Relaxed surfaces of BaBi2V4O16 (P-3)

Miller indices refer to the conventional cell with roughly a = 5.5 Å, c = 13.7 Å. A slab's termination, or an adsorbate's site, needn't be the most stable one. Unless it was free, the lattice is the bulk crystal's, which may come from another functional.

A (0001) slab (1 Ba, 2 Bi, 16 O and 4 V atoms), relaxed in r2SCAN+rVV10:
23
Lattice="5.289 0 0 -2.6445 4.5804 0 0 0 29.9991" pbc="T T F"
O 0 3.054 7.924
V 0 3.054 9.491
O -0.76 1.563 10.094
O 1.671 3.14 10.094
O -0.911 4.457 10.094
Bi 0 0 11.151
O 3.73 0.25 12.602
O 0.996 1.225 12.602
O 3.208 3.106 12.602
V 2.644 1.527 13.048
O 2.644 1.527 14.692
Ba 0 0 15
O 0 3.054 15.307
V 0 3.054 16.951
O -0.563 1.475 17.397
O 1.649 3.355 17.397
O -1.086 4.331 17.397
Bi 0 0 18.848
O 3.555 0.124 19.905
O 0.974 1.44 19.905
O 3.405 3.017 19.905
V 2.644 1.527 20.508
O 2.644 1.527 22.075

A (0001) slab (2 Ba, 4 Bi, 32 O and 8 V atoms), relaxed in r2SCAN+rVV10 with the first 26 atoms held:
46
Lattice="5.289 0 0 -2.6445 4.5804 0 0 0 44.291" pbc="T T F"
O 2.644 1.527 14.695
Ba 0 0 15
O 0 3.054 15.304
V 0 3.054 16.949
O -0.562 1.476 17.396
O 1.648 3.356 17.396
O -1.086 4.329 17.396
Bi 0 0 18.846
O 3.559 0.14 19.904
O 0.987 1.428 19.904
O 3.388 3.012 19.904
V 2.644 1.527 20.522
O 2.644 1.527 22.099
O 0 3.054 22.192
V 0 3.054 23.769
O -0.743 1.569 24.387
O 1.658 3.152 24.387
O -0.914 4.44 24.387
Bi 0 0 25.445
O 3.73 0.251 26.895
O 0.997 1.225 26.895
O 3.207 3.105 26.895
V 2.644 1.527 27.342
O 2.644 1.527 28.987
Ba 0 0 29.291
O 0 3.054 29.596
O 0 3.054 7.927
V 0 3.054 9.494
O -0.76 1.564 10.097
O 1.67 3.14 10.097
O -0.91 4.457 10.097
Bi 0 0 11.153
O 3.73 0.25 12.604
O 0.996 1.226 12.604
O 3.208 3.105 12.604
V 2.644 1.527 13.05
V 0 3.054 31.241
O -0.564 1.475 31.687
O 1.649 3.355 31.687
O -1.085 4.331 31.687
Bi 0 0 33.138
O 3.555 0.123 34.194
O 0.974 1.44 34.194
O 3.405 3.017 34.194
V 2.644 1.527 34.797
O 2.644 1.527 36.364
